Relaxed crystal structures

EuRu2Ga2B (P4/mmm), relaxed in r2SCAN:
{"group": "P4/mmm", "cell": {"a": 4.179, "c": 5.559}, "sites": [["Eu", "1a", 0, 0, 0], ["Ru", "2e", 0, 0.5, 0.5], ["Ga", "2h", 0.5, 0.5, 0.2349], ["B", "1b", 0, 0, 0.5]]}

Y2CoGa (Fm-3m), relaxed in r2SCAN:
{"group": "Fm-3m", "cell": {"a": 7.011}, "sites": [["Y", "8c", 0.25, 0.25, 0.25], ["Co", "4a", 0, 0, 0], ["Ga", "4b", 0.5, 0.5, 0.5]]}

YCoGa2 (Cmcm), relaxed in r2SCAN:
{"group": "Cmcm", "cell": {"a": 4.061, "b": 10.241, "c": 6.627}, "sites": [["Y", "4c", 0, 0.4331, 0.25], ["Co", "4c", 0, 0.7106, 0.25], ["Ga", "8f", 0, 0.1521, 0.0559]]}

LaRu2BeGa2 (P4/mmm), relaxed in r2SCAN:
{"group": "P4/mmm", "cell": {"a": 4.312, "c": 5.546}, "sites": [["La", "1a", 0, 0, 0], ["Ru", "2e", 0, 0.5, 0.5], ["Ga", "2h", 0.5, 0.5, 0.2484], ["Be", "1b", 0, 0, 0.5]]}

CaLaRu2Ga2 (P4mm), relaxed in r2SCAN:
{"group": "P4mm", "cell": {"a": 4.47, "c": 6.649}, "sites": [["Ru", "2c", 0.5, 0, 0], ["La", "1a", 0, 0, 0.2932], ["Ca", "1b", 0.5, 0.5, 0.6963], ["Ga", "1b", 0.5, 0.5, 0.1753], ["Ga", "1a", 0, 0, 0.824]]}

La2RhGa (Amm2), relaxed in r2SCAN:
{"group": "Amm2", "cell": {"a": 4.312, "b": 4.636, "c": 10.308}, "sites": [["La", "2a", 0, 0, 0.138], ["La", "2b", 0.5, 0, 0.8425], ["Rh", "2a", 0, 0, 0.392], ["Ga", "2b", 0.5, 0, 0.5407]]}

CaLaPdGa (Amm2), relaxed in r2SCAN:
{"group": "Amm2", "cell": {"a": 4.644, "b": 4.259, "c": 10.491}, "sites": [["La", "2a", 0, 0, 0.138], ["Ca", "2b", 0.5, 0, 0.852], ["Pd", "2a", 0, 0, 0.4309], ["Ga", "2b", 0.5, 0, 0.5539]]}

ThRuGa2 (Cmcm), relaxed in r2SCAN:
{"group": "Cmcm", "cell": {"a": 4.093, "b": 9.698, "c": 7.818}, "sites": [["Th", "4c", 0, 0.434, 0.25], ["Ru", "4c", 0, 0.708, 0.25], ["Ga", "8f", 0, 0.1524, 0.0461]]}

La2MnRuGa2 (P-4m2), relaxed in r2SCAN:
{"group": "P-4m2", "cell": {"a": 4.384, "c": 7.095}, "sites": [["Ru", "1a", 0, 0, 0], ["Mn", "1b", 0.5, 0.5, 0], ["La", "2g", 0, 0.5, 0.3105], ["Ga", "2g", 0, 0.5, 0.8065]]}
